Relaxed structures from a DFT study of Al substituting for Ru at the Σ3 (111)[1-10] symmetric tilt grain boundary in CsCl-type RuAl

They can include metastable forms and reference structures, such as a clean host or a free molecule. Learned potentials proposed many of the starting structures, and made any amorphous part.

A slab (Al57Ru55, net moment 6.2 μB), relaxed in r2SCAN with the first 20 atoms held:
112
Lattice="8.4373 0 0 4.2186 7.3069 0 0 0 36.33" pbc="T T F"
Al 2.105 2.441 15.773
Al 6.323 2.441 15.773
Al 4.214 6.095 15.773
Al 8.433 6.095 15.773
Ru 2.105 0.006 16.574
Ru 6.323 0.006 16.574
Ru 4.214 3.659 16.574
Ru 8.433 3.659 16.574
Al 4.214 1.224 17.731
Al 8.433 1.224 17.731
Al 6.323 4.877 17.731
Al 10.542 4.877 17.731
Ru 2.105 0.006 18.892
Ru 6.323 0.006 18.892
Ru 4.214 3.659 18.892
Ru 8.433 3.659 18.892
Al 2.105 2.441 19.678
Al 6.323 2.441 19.678
Al 4.214 6.095 19.678
Al 8.433 6.095 19.678
Ru 10.546 7.28 6.31
Ru 4.046 3.546 6.524
Ru 2.198 0.115 6.574
Ru 8.497 3.605 6.604
Al 6.21 4.866 7.142
Al 8.332 1.091 7.15
Al 4.409 1.177 7.163
Al 10.564 5.014 7.194
Al 2.114 2.419 7.702
Ru 6.391 2.491 7.944
Ru 8.362 6.057 7.899
Ru 4.226 6.086 8.008
Al 6.318 0.008 8.876
Al 4.284 3.692 8.96
Al 8.402 3.699 9.034
Al 6.299 7.241 9.006
Ru 4.192 1.232 9.721
Ru 8.451 1.242 9.745
Ru 6.332 4.872 9.781
Ru 10.547 4.861 9.754
Al 6.321 2.435 10.616
Al 4.216 6.101 10.628
Al 8.439 6.102 10.612
Al 2.105 2.44 10.704
Ru 2.109 0.011 11.486
Ru 6.322 0.007 11.462
Ru 4.209 3.655 11.47
Ru 8.438 3.66 11.498
Al 4.217 1.226 12.373
Al 8.433 1.222 12.381
Al 6.32 4.877 12.391
Al 10.545 4.879 12.388
Ru 6.324 2.436 13.235
Ru 4.21 6.098 13.237
Ru 8.437 6.099 13.234
Ru 2.106 2.44 13.263
Al 2.105 0.001 13.982
Al 6.323 0.006 13.966
Al 4.218 3.66 13.973
Al 8.429 3.662 13.987
Ru 4.217 1.223 15.116
Ru 8.429 1.222 15.116
Ru 6.323 4.877 15.107
Ru 10.543 4.881 15.116
Ru 4.214 1.224 20.356
Ru 8.432 1.224 20.355
Ru 6.323 4.877 20.354
Ru 10.542 4.877 20.355
Al 2.105 0.005 21.484
Al 6.323 0.005 21.484
Al 4.214 3.658 21.484
Al 8.433 3.658 21.483
Ru 2.105 2.441 22.214
Ru 6.323 2.441 22.214
Ru 4.214 6.094 22.214
Ru 8.433 6.094 22.214
Al 4.214 1.223 23.081
Al 8.433 1.223 23.081
Al 6.323 4.877 23.08
Al 10.542 4.877 23.081
Ru 2.105 0.006 23.981
Ru 6.323 0.005 23.981
Ru 4.214 3.659 23.981
Ru 8.433 3.659 23.981
Al 2.105 2.441 24.809
Al 6.323 2.441 24.809
Al 4.214 6.094 24.809
Al 8.433 6.094 24.809
Ru 4.214 1.222 25.696
Ru 8.433 1.222 25.696
Ru 6.323 4.876 25.696
Ru 10.542 4.876 25.696
Al 2.105 0.004 26.571
Al 6.323 0.004 26.571
Al 4.214 3.658 26.571
Al 8.433 3.658 26.571
Ru 2.105 2.439 27.387
Ru 6.323 2.439 27.387
Ru 4.214 6.093 27.387
Ru 8.433 6.093 27.387
Al 4.214 1.222 28.251
Al 8.433 1.222 28.251
Al 6.323 4.875 28.251
Al 10.542 4.875 28.251
Ru 2.105 0.004 29.178
Ru 6.323 0.004 29.178
Ru 4.214 3.657 29.178
Ru 8.433 3.657 29.178
Al 2.105 2.438 29.837
Al 6.323 2.438 29.837
Al 4.214 6.091 29.837
Al 8.432 6.091 29.837
